Relaxed structures: β-Al0.5In0.25Ga1.25O3/β-Al0.5In0.5GaO3 on β-Al0.5In0.25Ga1.25O3(001)

Each layer is strained to the substrate's lattice, and an alloy is one ordered cell. In a superlattice, the layers' middles were held while the interfaces relaxed.

Bulk beta-Al0.5In0.5GaO3, strained in its (001) plane (Al0.5In0.5GaO3), relaxed in r2SCAN:
{"group": "P2/m", "cell": {"a": 5.944, "b": 3.054, "c": 12.324, "beta": 102.8}, "sites": [["Al", "2n", 0.3004, 0.5, 0.1474], ["Ga", "2m", 0.2053, 0, 0.9113], ["Ga", "2n", 0.1943, 0.5, 0.3997], ["In", "2m", 0.3316, 0, 0.6632], ["O", "2m", 0.109, 0, 0.1529], ["O", "2m", 0.2534, 0, 0.4851], ["O", "2m", 0.4601, 0, 0.8425], ["O", "2n", 0.1014, 0.5, 0.6762], ["O", "2n", 0.2515, 0.5, 0.9957], ["O", "2n", 0.4041, 0.5, 0.3099]]}

A superlattice of the two layers (10 Al, 22 Ga, 8 In and 60 O atoms), relaxed in r2SCAN:
100
Lattice="12.324 0 0 0 3.054 0 5.6335 0 28.6596" pbc="T T T"
O 8.215 1.527 0.531
O 1.779 0 0.643
Ga 4.625 1.527 1.141
Ga 10.988 0 1.177
O 5.633 0 1.368
O 11.975 1.527 1.475
In 7.714 0 1.843
Al 1.469 1.527 1.752
O 3.297 1.527 2.424
O 9.755 0 2.613
O 1.312 0 3.142
O 7.643 1.527 3.371
Ga 3.184 0 3.814
Al 9.552 1.527 3.981
O 5.146 0 4.116
O 11.38 1.527 4.272
Ga 12.365 0 4.537
Ga 6.135 1.527 4.455
O 2.866 1.527 4.97
O 9.254 0 5.079
O 6.757 1.527 6.148
O 12.794 0 6.337
Ga 3.259 1.527 6.756
Ga 9.651 0 6.882
O 4.244 0 7.044
O 10.646 1.527 7.157
In 6.338 0 7.485
Al 12.46 1.527 7.455
O 1.954 1.527 8.083
O 8.383 0 8.27
O 12.288 0 8.82
O 6.281 1.527 9.027
Ga 14.169 0 9.485
Al 8.178 1.527 9.649
O 3.789 0 9.795
O 10.017 1.527 9.927
Ga 4.78 1.527 10.124
Ga 10.998 0 10.193
O 13.849 1.527 10.633
O 7.878 0 10.738
O 5.373 1.527 11.829
O 11.403 0 11.987
Ga 14.271 1.527 12.396
Ga 8.278 0 12.541
O 2.899 0 12.773
O 9.258 1.527 12.793
Al 11.058 1.527 13.091
In 5.005 0 13.182
O 12.913 1.527 13.647
O 7.044 0 13.95
O 10.85 0 14.449
O 5 1.527 14.721
In 12.902 0 15.177
Al 6.849 1.527 15.342
O 14.982 0 15.628
O 8.659 1.527 15.617
Ga 9.641 0 15.896
Ga 3.633 1.527 15.951
O 6.53 0 16.443
O 12.402 1.527 16.492
O 10.012 0 17.708
O 4.172 1.527 17.666
Ga 12.939 1.527 18.206
Ga 6.901 0 18.267
O 13.91 0 18.536
O 7.882 1.527 18.525
Al 9.688 1.527 18.808
In 16.003 0 18.989
O 11.553 1.527 19.41
O 5.72 0 19.734
O 9.496 0 20.196
O 15.987 1.527 20.521
In 11.537 0 20.942
Al 5.528 1.527 21.123
O 13.63 0 21.395
O 7.334 1.527 21.406
Ga 8.314 0 21.673
Ga 14.603 1.527 21.737
O 5.209 0 22.232
O 11.073 1.527 22.276
O 8.691 0 23.495
O 15.15 1.527 23.451
Ga 11.62 1.527 23.99
Ga 5.586 0 24.054
O 12.601 0 24.316
O 6.565 1.527 24.318
Al 8.373 1.527 24.605
In 14.69 0 24.782
O 10.239 1.527 25.209
O 16.737 0 25.533
O 8.178 0 25.985
O 14.683 1.527 26.306
In 10.21 0 26.749
Al 16.554 1.527 26.912
O 12.308 0 27.144
O 6.037 1.527 27.216
Ga 7.02 0 27.478
Ga 13.275 1.527 27.491
O 16.243 0 28.023
O 9.71 1.527 28.074
